Relaxed structures from a DFT study of the reaction O-Hf(NEtMe)3* + glycol → O-Hf(NEtMe)2(OCH2CH2OH)* + HNEtMe (co-reactant's ligand exchange; following O-H* + Hf(NEtMe)4 → O-Hf(NEtMe)3* + HNEtMe; the grafted Hf is bonded to one O and one OH of the surface) on α-cristobalite SiO2(101) with 4.9 single silanols per nm²

They can include metastable forms and reference structures, such as a clean host or a free molecule. Learned potentials proposed many of the starting structures, and made any amorphous part.

A slab (C11H45HfN3O66Si32), relaxed in r2SCAN+rVV10 with the first 40 atoms held:
158
Lattice="12.8567 0 0 -2.0524 12.6918 0 0 0 27.5" pbc="T T F"
H 7.08 2.814 6
H 3.353 5.987 6
H -0.375 9.16 6
H 8.755 12.333 6
H 1.73 0.184 6.474
H 10.859 3.357 6.474
H 7.132 6.53 6.474
H 3.405 9.703 6.474
O 5.86 1.102 7.332
O 2.133 4.275 7.332
O 11.262 7.448 7.332
O 7.535 10.621 7.332
Si 6.589 2.542 7.355
Si 2.862 5.715 7.355
Si -0.866 8.888 7.355
Si 8.264 12.061 7.355
Si 2.254 0.295 7.843
O 9.267 0.518 7.773
Si 11.383 3.467 7.843
O 5.539 3.691 7.773
Si 7.656 6.64 7.843
O 1.812 6.864 7.773
Si 3.929 9.813 7.843
O 10.941 10.037 7.773
O 0 2.816 7.898
O 9.129 5.989 7.898
O 5.402 9.162 7.898
O 1.675 12.335 7.898
Si 5.232 0.017 8.345
O 2.383 1.84 8.29
Si 1.505 3.19 8.345
O 11.512 5.013 8.29
Si 10.634 6.363 8.345
O 7.785 8.186 8.29
Si 6.907 9.536 8.345
O 4.058 11.358 8.29
O 7.806 2.577 8.414
O 4.078 5.75 8.414
O 0.351 8.923 8.414
O 9.481 12.096 8.414
Si 9.099 1.72 8.84
Si 1.647 8.062 8.849
O 10.409 2.666 8.869
Si 5.379 4.892 8.853
O 6.68 5.85 8.862
O 2.953 9.015 8.865
Si 10.786 11.241 8.856
O -0.774 12.2 8.861
O 5.248 0.675 9.816
O 1.556 3.797 9.838
O 10.65 6.999 9.831
O 6.916 10.173 9.828
O 8.837 1.131 10.323
O 1.426 7.454 10.327
O 5.211 4.32 10.352
O 10.646 10.692 10.37
O 9.321 5.244 11.247
O 1.838 11.645 11.232
Si 4.616 0.397 11.273
O 0.185 2.099 11.295
Si 0.949 3.526 11.307
Si 10.055 6.686 11.294
O 5.541 8.46 11.268
Si 6.314 9.878 11.291
O -0.092 4.717 11.637
O 3.608 1.578 11.684
O 8.993 7.834 11.712
O 5.279 11.046 11.71
Si 9.434 1.286 11.809
Si 1.971 7.63 11.839
O 10.894 0.619 11.889
Si 5.726 4.494 11.879
Si -1.699 10.867 11.903
O 3.446 6.988 11.985
O 7.204 3.868 12.073
O -0.221 10.274 12.138
O 2.125 9.188 12.219
O 5.836 0.424 12.345
O 9.568 2.824 12.269
O 5.852 6.054 12.292
Si 12.379 1.082 12.364
O 2.102 3.559 12.433
Si 8.747 4.216 12.366
O 11.239 6.723 12.39
Si 4.964 7.396 12.353
O 7.525 9.908 12.359
Si 1.35 10.605 12.39
O -1.665 12.407 12.387
O 8.448 0.485 12.837
Si 3.424 2.71 12.848
O 4.707 3.707 12.84
Si -0.308 5.851 12.771
O 0.964 6.851 12.839
Si 8.837 9.049 12.764
O 10.115 10.022 12.811
Si 5.063 12.246 12.764
O 12.314 1.838 13.796
O 8.917 4.879 13.843
O 1.736 11.215 13.81
O 5.149 8.001 13.853
H 9.818 4.933 14.186
O -0.645 5.149 14.199
H 4.549 8.685 14.165
H 6.271 1.74 14.306
O 3.178 2.081 14.295
H -0.288 4.264 14.337
O 8.596 8.516 14.29
O 4.718 11.682 14.261
H 11.547 1.587 14.354
H 8.304 7.605 14.394
H 9.438 0.566 14.512
H 9.122 11.723 14.5
H 5.475 11.265 14.759
H 3.885 1.702 14.892
H 2.578 8.684 14.891
H 7.232 9.841 14.911
H -0.493 9.789 15.001
O 10.155 0.731 15.145
H -0.361 12.269 15.064
H 10.768 10.454 15.3
C 6.208 1.853 15.388
O 6.859 10.623 15.351
C 8.752 12.182 15.427
Hf 2.603 11.706 15.539
H 6.001 2.914 15.575
C -1.09 10.351 15.723
H 7.196 1.63 15.818
N 5.157 1.006 15.949
C 2.374 8.432 15.939
H 2.311 7.345 16.001
C -0.442 11.707 15.999
H 9.617 12.432 16.045
H 1.395 8.849 16.183
C 7.879 11.203 16.175
H -1.175 9.751 16.631
H 8.502 10.404 16.59
N 0.877 11.581 16.609
H 4.394 8.434 16.708
N 3.659 10.399 16.699
H -1.088 12.308 16.66
H 4.011 3.351 16.858
C 3.446 8.975 16.87
H 7.372 11.716 16.994
H 2.823 2.065 17.068
C 4.861 1.411 17.336
C 3.766 2.464 17.445
H 4.84 11.967 17.461
H 5.562 10.359 17.618
C 4.615 10.913 17.658
H 5.787 1.779 17.799
H 4.56 0.538 17.925
H 3.155 8.76 17.912
C 0.791 11.242 18.014
H 0.211 10.327 18.194
H 1.786 11.076 18.431
H 3.626 2.77 18.484
H 0.311 12.047 18.593
H 4.238 10.843 18.692

A slab (C11H45HfN3O66Si32), relaxed in r2SCAN+rVV10 with the first 40 atoms held:
158
Lattice="12.8567 0 0 -2.0524 12.6918 0 0 0 27.5" pbc="T T F"
H 7.08 2.814 6
H 3.353 5.987 6
H -0.375 9.16 6
H 8.755 12.333 6
H 1.73 0.184 6.474
H 10.859 3.357 6.474
H 7.132 6.53 6.474
H 3.405 9.703 6.474
O 5.86 1.102 7.332
O 2.133 4.275 7.332
O 11.262 7.448 7.332
O 7.535 10.621 7.332
Si 6.589 2.542 7.355
Si 2.862 5.715 7.355
Si -0.866 8.888 7.355
Si 8.264 12.061 7.355
Si 2.254 0.295 7.843
O 9.267 0.518 7.773
Si 11.383 3.467 7.843
O 5.539 3.691 7.773
Si 7.656 6.64 7.843
O 1.812 6.864 7.773
Si 3.929 9.813 7.843
O 10.941 10.037 7.773
O 0 2.816 7.898
O 9.129 5.989 7.898
O 5.402 9.162 7.898
O 1.675 12.335 7.898
Si 5.232 0.017 8.345
O 2.383 1.84 8.29
Si 1.505 3.19 8.345
O 11.512 5.013 8.29
Si 10.634 6.363 8.345
O 7.785 8.186 8.29
Si 6.907 9.536 8.345
O 4.058 11.358 8.29
O 7.806 2.577 8.414
O 4.078 5.75 8.414
O 0.351 8.923 8.414
O 9.481 12.096 8.414
Si 1.648 8.062 8.848
Si 9.106 1.721 8.852
O 10.407 2.675 8.865
Si 5.377 4.892 8.851
O 6.68 5.849 8.864
O 2.953 9.015 8.865
Si 10.785 11.239 8.85
O -0.776 12.2 8.862
O 5.236 0.683 9.813
O 1.534 3.825 9.825
O 10.654 7 9.827
O 6.9 10.17 9.834
O 5.189 4.319 10.348
O 1.429 7.448 10.324
O 10.627 10.658 10.348
O 8.93 1.15 10.359
O 0.081 2.154 11.238
O 9.221 5.314 11.237
O 1.775 11.675 11.208
Si 4.57 0.418 11.258
Si 0.874 3.569 11.27
Si 10.004 6.732 11.273
O 5.506 8.505 11.302
Si 6.287 9.921 11.304
O 3.559 1.611 11.645
O -0.15 4.774 11.601
O 8.971 7.921 11.633
O 5.269 11.113 11.7
Si 1.937 7.658 11.844
Si 9.424 1.361 11.885
Si 5.664 4.512 11.883
Si -1.721 10.862 11.875
O 3.404 7.003 12.041
O 10.888 0.742 12.15
O 7.139 3.895 12.112
O -0.254 10.256 12.131
O 2.098 9.219 12.186
O 5.771 0.45 12.347
O 9.523 2.917 12.293
O 5.789 6.073 12.287
O -1.639 12.427 12.263
Si 12.444 1.113 12.382
O 2.017 3.58 12.406
Si 8.677 4.291 12.376
O 11.166 6.753 12.396
Si 4.925 7.434 12.367
O 7.487 9.95 12.386
Si 1.311 10.626 12.37
Si 8.806 9.082 12.747
O 8.372 0.573 12.849
Si 3.344 2.734 12.81
O 4.619 3.739 12.835
Si -0.367 5.893 12.752
O 0.902 6.895 12.831
O 10.071 10.075 12.804
Si 5.015 12.293 12.772
O -0.187 1.785 13.85
O 8.85 4.994 13.837
O 5.112 8.158 13.813
O 1.685 11.255 13.782
H 0.714 1.736 14.204
H 6.17 1.838 14.246
O 3.035 2.088 14.244
H 9.742 4.975 14.209
O -0.696 5.178 14.177
O 8.573 8.441 14.226
H -0.338 4.295 14.323
H 8.496 7.482 14.282
O 4.657 11.739 14.266
H 8.408 12.07 14.449
H 4.676 7.796 14.588
H 8.824 0.696 14.786
H 2.703 8.829 14.834
H 5.365 11.224 14.764
H 3.757 1.721 14.88
H 6.859 9.634 14.871
H -0.274 12.5 14.886
H -0.802 10.062 15.045
H 10.604 11.061 15.073
C 6.052 1.996 15.317
H 5.815 3.059 15.448
O 6.555 10.363 15.431
Hf 2.541 11.801 15.501
C 8.153 12.221 15.505
C -1.351 10.805 15.629
O 9.221 0.543 15.65
H 7.012 1.803 15.811
N 4.981 1.153 15.857
H 2.319 7.486 15.921
C 2.396 8.573 15.854
C -0.486 12.041 15.856
H 1.396 8.985 16.009
H 9.062 12.546 16.022
H 8.499 10.191 16.128
C 7.688 10.922 16.121
H 0.998 0.096 16.438
N 0.776 11.748 16.52
H -1.657 10.343 16.569
H 3.786 3.467 16.768
H 4.364 8.639 16.764
N 3.533 10.556 16.761
C 3.377 9.125 16.878
H 2.631 2.154 17.01
H 7.371 11.113 17.149
C 4.689 1.552 17.251
C 3.571 2.579 17.366
H 4.672 12.143 17.555
H 5.61 1.944 17.702
H 4.415 0.675 17.847
H 5.383 10.543 17.766
C 4.434 11.094 17.759
H 3.033 8.86 17.891
C 0.593 11.405 17.914
H -0.04 10.518 18.055
H 3.438 2.89 18.405
H 1.555 11.191 18.382
H 0.12 12.23 18.472
H 4.01 11.033 18.774

A slab (C11H45HfN3O66Si32), relaxed in r2SCAN+rVV10 with the first 40 atoms held:
158
Lattice="12.8567 0 0 -2.0524 12.6918 0 0 0 27.5" pbc="T T F"
H 7.08 2.814 6
H 3.353 5.987 6
H -0.375 9.16 6
H 8.755 12.333 6
H 1.73 0.184 6.474
H 10.859 3.357 6.474
H 7.132 6.53 6.474
H 3.405 9.703 6.474
O 5.86 1.102 7.332
O 2.133 4.275 7.332
O 11.262 7.448 7.332
O 7.535 10.621 7.332
Si 6.589 2.542 7.355
Si 2.862 5.715 7.355
Si -0.866 8.888 7.355
Si 8.264 12.061 7.355
Si 2.254 0.294 7.843
O 9.266 0.518 7.774
Si 11.383 3.467 7.843
O 5.539 3.691 7.774
Si 7.656 6.64 7.843
O 1.812 6.864 7.774
Si 3.929 9.813 7.843
O 10.942 10.037 7.774
O 0 2.816 7.898
O 9.129 5.989 7.898
O 5.402 9.162 7.898
O 1.675 12.335 7.898
Si 5.232 0.017 8.345
O 2.383 1.84 8.29
Si 1.505 3.19 8.345
O 11.512 5.013 8.29
Si 10.634 6.363 8.345
O 7.785 8.186 8.29
Si 6.907 9.536 8.345
O 4.058 11.358 8.29
O 7.806 2.577 8.414
O 4.078 5.75 8.414
O 0.351 8.923 8.414
O 9.48 12.096 8.414
Si 9.1 1.718 8.846
Si 5.381 4.893 8.849
Si 1.652 8.065 8.847
O 10.408 2.668 8.868
O 6.681 5.851 8.863
O 2.952 9.023 8.863
Si 10.781 11.238 8.856
O -0.777 12.197 8.863
O 5.214 0.698 9.811
O 10.668 6.997 9.828
O 6.938 10.189 9.82
O 1.524 3.768 9.855
O 8.846 1.129 10.327
O 1.486 7.453 10.331
O 5.219 4.32 10.35
O 10.604 10.661 10.354
O 9.301 5.271 11.248
O 5.527 8.476 11.207
O 1.733 11.717 11.204
Si 4.573 0.434 11.268
Si 0.913 3.568 11.335
Si 10.031 6.716 11.279
Si 6.298 9.895 11.264
O 0.124 2.162 11.432
O -0.084 4.806 11.638
O 8.973 7.884 11.635
O 5.248 11.061 11.65
O 3.599 1.629 11.737
Si 9.421 1.279 11.83
Si 1.993 7.708 11.847
O 10.877 0.608 11.914
Si 5.74 4.53 11.869
Si -1.75 10.837 11.888
O 7.205 3.893 12.097
O 3.458 7.075 12.108
O -0.273 10.224 12.098
O 9.568 2.832 12.248
O 2.128 9.28 12.154
O 5.797 0.423 12.331
O 5.866 6.093 12.252
Si 1.273 10.644 12.342
O -1.661 12.389 12.318
Si 12.352 1.042 12.429
Si 8.759 4.223 12.364
O 11.192 6.764 12.405
Si 5.003 7.452 12.354
O 7.463 9.915 12.383
O 2.085 3.625 12.452
Si 5.041 12.249 12.715
O 8.394 0.501 12.82
O 4.704 3.78 12.843
Si -0.312 5.951 12.761
O 0.941 6.968 12.827
Si 8.776 9.043 12.751
O 10.065 10.008 12.815
Si 3.42 2.795 12.858
O 8.973 4.872 13.846
O 5.212 8.152 13.815
O 1.599 11.275 13.77
O 12.208 1.553 13.944
H 6.199 1.837 14.124
H 9.875 4.821 14.187
O -0.59 5.273 14.211
H 6.119 8.128 14.153
O 8.406 8.372 14.191
O 4.651 11.619 14.19
H -0.039 2.163 14.404
O 3.18 2.249 14.358
H 8.837 7.541 14.415
H 4.952 10.725 14.401
H 0.046 4.583 14.519
H 2.444 8.558 14.808
H 3.92 1.792 14.943
H -0.957 10.378 14.972
H 1.801 0.076 15.062
H 1.772 3.016 15.135
C 6.223 1.859 15.211
H 10.525 11.463 15.225
O 0.868 3.345 15.346
H 7.203 1.489 15.541
H 6.148 2.914 15.504
Hf 2.504 11.749 15.461
C -1.416 11.076 15.676
N 5.114 1.085 15.776
C 2.143 8.473 15.855
H 1.222 9.045 16
C -0.454 12.217 15.986
H -0.514 5.763 16.081
H 1.917 7.424 16.055
H 11.407 3.772 16.465
N 3.554 10.374 16.531
H 4.157 8.369 16.594
H -1.692 10.521 16.574
N 0.81 11.787 16.576
H 1.104 0.239 16.667
C 0.627 3.325 16.766
C 3.252 8.973 16.763
H 3.993 3.243 17.039
O -0.44 5.514 17.013
H 5.618 10.246 17.005
H 0.5 2.287 17.094
C -0.619 4.114 17.099
H 4.937 11.874 17.065
C 5.009 1.344 17.23
H 2.931 1.844 17.278
H 1.481 3.765 17.285
C 4.718 10.821 17.271
H 5.968 1.735 17.591
C 3.878 2.296 17.573
H 4.849 0.408 17.785
H 2.97 8.819 17.818
C 0.67 11.38 17.958
H 11.973 3.891 18.135
H -0.049 10.561 18.087
H 4.579 10.719 18.358
H 1.628 11.034 18.351
H 3.842 2.505 18.645
H 0.327 12.216 18.589

A slab (C8H36HfN2O66Si32), relaxed in r2SCAN+rVV10 with the first 40 atoms held:
145
Lattice="12.8567 0 0 -2.0524 12.6918 0 0 0 27.5" pbc="T T F"
H 7.08 2.814 6
H 3.353 5.987 6
H -0.375 9.16 6
H 8.755 12.333 6
H 1.73 0.184 6.474
H 10.859 3.357 6.474
H 7.132 6.53 6.474
H 3.405 9.703 6.474
O 5.86 1.102 7.332
O 2.133 4.275 7.332
O 11.262 7.448 7.332
O 7.535 10.621 7.332
Si 6.589 2.542 7.355
Si 2.862 5.715 7.355
Si -0.866 8.888 7.355
Si 8.264 12.061 7.355
Si 2.254 0.295 7.843
O 9.267 0.518 7.773
Si 11.383 3.467 7.843
O 5.539 3.691 7.773
Si 7.656 6.64 7.843
O 1.812 6.864 7.773
Si 3.929 9.813 7.843
O 10.941 10.037 7.773
O 0 2.816 7.898
O 9.129 5.989 7.898
O 5.402 9.162 7.898
O 1.675 12.335 7.898
Si 5.232 0.017 8.345
O 2.383 1.84 8.29
Si 1.505 3.19 8.345
O 11.512 5.013 8.29
Si 10.634 6.363 8.345
O 7.785 8.186 8.29
Si 6.907 9.536 8.345
O 4.058 11.358 8.29
O 7.806 2.577 8.414
O 4.078 5.75 8.414
O 0.351 8.923 8.414
O 9.481 12.096 8.414
Si 1.65 8.063 8.846
Si 9.111 1.721 8.854
O 10.404 2.684 8.863
Si 5.375 4.888 8.859
O 6.676 5.849 8.863
O 2.953 9.019 8.865
Si 10.783 11.237 8.853
O -0.776 12.195 8.862
O 5.228 0.689 9.809
O 1.506 3.876 9.793
O 10.648 7.003 9.827
O 6.893 10.184 9.83
O 1.453 7.455 10.329
O 10.609 10.649 10.35
O 8.985 1.145 10.366
O 5.189 4.309 10.356
Si 4.51 0.506 11.245
Si 0.851 3.663 11.245
O 9.114 5.409 11.248
O 1.688 11.769 11.218
O 0.072 2.238 11.252
Si 9.953 6.794 11.261
O 5.448 8.55 11.283
Si 6.238 9.965 11.282
O -0.195 4.868 11.542
O 3.535 1.73 11.581
O 8.965 8.035 11.573
O 5.22 11.169 11.654
Si 9.447 1.416 11.899
Si 5.612 4.512 11.908
Si 1.9 7.719 11.859
Si 11.086 10.903 11.881
O 2.056 9.295 12.146
O 9.497 2.991 12.233
O 7.097 3.928 12.185
O 5.752 6.098 12.237
O 3.365 7.1 12.157
O -0.309 10.291 12.176
O -1.667 12.474 12.2
O 5.723 0.5 12.338
O 10.907 0.856 12.271
O 2.021 3.76 12.334
Si 12.49 1.194 12.422
Si 8.636 4.346 12.381
O 11.088 6.793 12.415
Si 4.913 7.459 12.357
O 7.406 9.997 12.402
Si 1.254 10.688 12.353
Si -0.417 5.949 12.724
Si 8.745 9.143 12.731
Si 5.001 12.38 12.697
O 8.355 0.631 12.826
Si 3.244 2.784 12.827
O 0.827 6.984 12.822
O 10.008 10.143 12.836
O 4.574 3.762 12.876
O 1.666 11.293 13.775
O 0.019 1.824 13.864
O 8.887 5.01 13.853
O 5.122 8.106 13.86
H 0.994 1.864 14.063
O -0.725 5.192 14.135
H 6.045 8.243 14.121
O 8.393 8.408 14.148
O 2.828 2.073 14.161
H 9.806 4.979 14.156
O 4.659 11.779 14.213
H -0.292 4.342 14.281
H 8.76 7.527 14.286
H 6.116 1.67 14.464
H 3.83 9.049 14.625
H 5.381 11.747 14.85
H -0.011 9.079 15.033
H 3.872 1.472 15.14
H -0.453 11.528 15.116
O 3.199 9.354 15.312
H 11.134 9.403 15.338
C 5.862 1.829 15.509
Hf 2.564 11.559 15.514
H 5.738 2.904 15.644
N 4.616 1.104 15.832
C -0.718 9.492 15.756
C -0.389 10.954 16.043
H 6.678 1.479 16.146
H 4.226 7.959 16.464
H 3.249 3.335 16.557
C 3.723 8.919 16.587
H 5.595 9.995 16.565
N 0.945 11.142 16.631
H -0.672 8.883 16.662
H -1.137 11.381 16.725
O 3.98 11.244 16.893
C 4.632 10.023 17.102
C 4.113 1.462 17.188
H 2.857 8.8 17.239
H 3.182 0.913 17.322
C 3.852 2.95 17.382
H 4.769 3.534 17.451
H 4.826 1.086 17.929
C 0.941 10.91 18.065
H 4.854 9.867 18.166
H 3.299 3.097 18.311
H 0.598 9.898 18.318
H 1.943 11.041 18.476
H 0.268 11.614 18.576

A slab (C8H36HfN2O66Si32), relaxed in r2SCAN+rVV10 with the first 40 atoms held:
145
Lattice="12.8567 0 0 -2.0524 12.6918 0 0 0 27.5" pbc="T T F"
H 7.08 2.814 6
H 3.353 5.987 6
H -0.375 9.16 6
H 8.755 12.333 6
H 1.73 0.184 6.474
H 10.859 3.357 6.474
H 7.132 6.53 6.474
H 3.405 9.703 6.474
O 5.86 1.102 7.332
O 2.133 4.275 7.332
O 11.262 7.448 7.332
O 7.535 10.621 7.332
Si 6.589 2.542 7.355
Si 2.862 5.715 7.355
Si -0.866 8.888 7.355
Si 8.264 12.061 7.355
Si 2.254 0.295 7.843
O 9.267 0.518 7.773
Si 11.383 3.467 7.843
O 5.539 3.691 7.773
Si 7.656 6.64 7.843
O 1.812 6.864 7.773
Si 3.929 9.813 7.843
O 10.941 10.037 7.773
O 0 2.816 7.898
O 9.129 5.989 7.898
O 5.402 9.162 7.898
O 1.675 12.335 7.898
Si 5.232 0.017 8.345
O 2.383 1.84 8.29
Si 1.505 3.19 8.345
O 11.512 5.013 8.29
Si 10.634 6.363 8.345
O 7.785 8.186 8.29
Si 6.907 9.536 8.345
O 4.058 11.358 8.29
O 7.806 2.577 8.414
O 4.078 5.75 8.414
O 0.351 8.923 8.414
O 9.481 12.096 8.414
Si 1.643 8.061 8.846
Si 9.108 1.721 8.852
O 10.407 2.679 8.863
Si 5.377 4.891 8.857
O 6.679 5.85 8.862
O 2.953 9.011 8.866
Si 10.786 11.238 8.852
O -0.776 12.2 8.862
O 5.24 0.678 9.816
O 1.536 3.842 9.815
O 10.647 7.013 9.823
O 6.905 10.144 9.844
O 1.371 7.453 10.312
O 8.955 1.15 10.36
O 5.205 4.316 10.356
O 10.638 10.658 10.354
O 0.104 2.16 11.227
O 9.205 5.349 11.24
O 1.808 11.667 11.233
Si 4.582 0.42 11.266
Si 0.878 3.583 11.258
Si 10.005 6.756 11.274
Si 6.293 9.928 11.318
O 5.512 8.522 11.4
O 3.557 1.604 11.644
O -0.162 4.774 11.592
O 8.988 7.955 11.657
O 5.288 11.143 11.676
Si 1.935 7.633 11.816
Si 9.451 1.378 11.887
Si 5.67 4.517 11.897
O 3.395 6.953 11.893
Si -1.694 10.873 11.875
O 7.151 3.912 12.141
O -0.232 10.256 12.136
O 10.915 0.764 12.164
O 2.114 9.191 12.175
O -1.607 12.438 12.249
O 9.548 2.944 12.262
O 5.778 6.076 12.298
O 5.786 0.472 12.356
Si 12.474 1.124 12.38
O 2.031 3.611 12.383
Si 8.691 4.308 12.377
O 11.172 6.768 12.392
Si 4.863 7.408 12.394
O 7.498 9.992 12.403
Si 1.34 10.599 12.377
Si -0.367 5.895 12.743
Si 5.052 12.331 12.741
O 8.392 0.604 12.841
Si 3.338 2.74 12.795
O 4.634 3.714 12.84
O 0.913 6.878 12.825
Si 8.822 9.129 12.753
O 10.099 10.101 12.826
O -0.123 1.795 13.843
O 8.91 4.997 13.842
O 1.717 11.209 13.802
O 4.74 7.945 13.905
H 0.801 1.792 14.143
O 2.974 2.095 14.22
H 9.822 4.982 14.165
O -0.722 5.175 14.162
O 8.543 8.492 14.241
O 4.702 11.719 14.227
H -0.329 4.311 14.325
H 8.614 7.533 14.321
H 5.302 8.65 14.274
H 6.202 1.672 14.403
H 5.346 11.085 14.623
H 3.676 1.617 14.798
H 7.114 9.368 14.997
H -0.719 9.958 15.038
O 6.256 9.752 15.268
H -0.106 12.361 15.329
H 10.734 10.962 15.417
C 5.959 1.826 15.452
Hf 2.643 11.629 15.522
H 5.732 2.893 15.567
N 4.792 1.02 15.844
C -1.182 10.573 15.812
H 6.856 1.609 16.043
C -0.256 11.718 16.205
H 5.355 8.387 16.543
C 5.927 9.318 16.604
O 3.916 10.637 16.603
H -1.416 9.932 16.663
N 1.049 11.288 16.704
H 4.081 2.636 16.981
H -0.746 12.348 16.965
C 4.205 1.549 17.089
H 3.206 1.125 17.205
H 6.847 9.144 17.168
C 5.108 10.392 17.281
H 5.706 11.312 17.344
C 0.989 10.719 18.032
H 0.339 9.836 18.079
C 5.028 1.25 18.335
H 6.03 1.677 18.266
H 4.899 10.061 18.307
H 1.986 10.412 18.35
H 5.126 0.17 18.476
H 0.604 11.448 18.761
H 4.55 1.666 19.225

A slab (C8H36HfN2O66Si32), relaxed in r2SCAN+rVV10 with the first 40 atoms held:
145
Lattice="12.8567 0 0 -2.0524 12.6918 0 0 0 27.5" pbc="T T F"
H 7.08 2.814 6
H 3.353 5.987 6
H -0.375 9.16 6
H 8.755 12.333 6
H 1.73 0.184 6.474
H 10.859 3.357 6.474
H 7.132 6.53 6.474
H 3.405 9.703 6.474
O 5.86 1.102 7.332
O 2.133 4.275 7.332
O 11.262 7.448 7.332
O 7.535 10.621 7.332
Si 6.589 2.542 7.355
Si 2.862 5.715 7.355
Si -0.866 8.888 7.355
Si 8.264 12.061 7.355
Si 2.254 0.295 7.843
O 9.267 0.518 7.773
Si 11.383 3.467 7.843
O 5.539 3.691 7.773
Si 7.656 6.64 7.843
O 1.812 6.864 7.773
Si 3.929 9.813 7.843
O 10.941 10.037 7.773
O 0 2.816 7.898
O 9.129 5.989 7.898
O 5.402 9.162 7.898
O 1.675 12.335 7.898
Si 5.232 0.017 8.345
O 2.383 1.84 8.29
Si 1.505 3.19 8.345
O 11.512 5.013 8.29
Si 10.634 6.363 8.345
O 7.785 8.186 8.29
Si 6.907 9.536 8.345
O 4.058 11.358 8.29
O 7.806 2.577 8.414
O 4.078 5.75 8.414
O 0.351 8.923 8.414
O 9.481 12.096 8.414
Si 1.643 8.062 8.846
Si 9.108 1.721 8.852
O 10.407 2.678 8.863
Si 5.377 4.891 8.856
O 6.679 5.85 8.863
O 2.954 9.011 8.866
Si 10.786 11.238 8.853
O -0.776 12.2 8.862
O 5.241 0.681 9.814
O 1.538 3.837 9.818
O 10.645 7.012 9.824
O 6.904 10.143 9.845
O 1.37 7.458 10.314
O 8.951 1.149 10.358
O 5.205 4.314 10.355
O 10.64 10.659 10.355
O 0.102 2.154 11.225
O 9.206 5.345 11.24
O 1.813 11.658 11.22
Si 4.584 0.412 11.261
Si 0.879 3.576 11.26
Si 10.006 6.752 11.275
Si 6.296 9.925 11.32
O 5.517 8.518 11.402
O 3.556 1.593 11.643
O -0.157 4.768 11.596
O 8.989 7.95 11.663
O 5.289 11.137 11.683
Si 1.936 7.634 11.819
Si 9.448 1.375 11.885
Si 5.671 4.513 11.896
O 3.396 6.954 11.89
Si -1.692 10.871 11.877
O 7.151 3.908 12.14
O -0.229 10.259 12.138
O 10.912 0.758 12.156
O 2.114 9.191 12.186
O 5.788 0.467 12.349
O 9.549 2.941 12.261
O 5.776 6.071 12.3
O -1.609 12.436 12.255
Si 12.469 1.12 12.378
O 2.03 3.594 12.389
Si 8.692 4.304 12.377
O 11.175 6.763 12.391
Si 4.864 7.405 12.394
O 7.503 9.991 12.402
Si 1.344 10.602 12.376
Si -0.364 5.891 12.745
Si 5.052 12.328 12.745
O 8.391 0.603 12.841
Si 3.342 2.729 12.792
O 4.634 3.708 12.836
O 0.916 6.874 12.825
Si 8.823 9.125 12.757
O 10.103 10.094 12.826
O -0.137 1.796 13.842
O 8.91 4.993 13.842
O 1.725 11.234 13.79
O 4.741 7.938 13.906
H 0.783 1.783 14.15
O 2.978 2.079 14.218
H 9.822 4.978 14.166
O -0.719 5.172 14.164
O 8.538 8.494 14.246
O 4.699 11.726 14.232
H 6.083 1.709 14.31
H -0.335 4.302 14.322
H 8.617 7.537 14.331
H 5.293 8.651 14.274
H 5.337 11.089 14.631
H 3.652 1.641 14.835
H 7.099 9.371 15.011
H -0.836 10.048 15.067
O 6.238 9.752 15.275
H -0.107 12.428 15.285
C 5.939 1.872 15.375
H 10.67 11.135 15.413
H 5.692 2.933 15.492
Hf 2.627 11.654 15.523
C -1.267 10.71 15.821
N 4.865 1.022 15.906
H 6.894 1.693 15.886
C -0.281 11.817 16.179
H 5.325 8.375 16.529
C 5.892 9.307 16.604
O 3.873 10.618 16.594
H 3.871 3.489 16.686
H -1.533 10.108 16.691
N 1.005 11.336 16.677
H 2.554 2.337 16.886
H -0.732 12.49 16.927
H 6.806 9.133 17.179
C 4.507 1.484 17.265
C 3.52 2.646 17.285
C 5.061 10.373 17.279
H 5.655 11.295 17.354
H 4.078 0.652 17.827
H 5.428 1.775 17.788
H 0.279 9.883 18.044
C 0.926 10.767 18.004
H 3.373 2.998 18.309
H 4.846 10.034 18.302
H 1.919 10.464 18.339
H 0.527 11.496 18.728
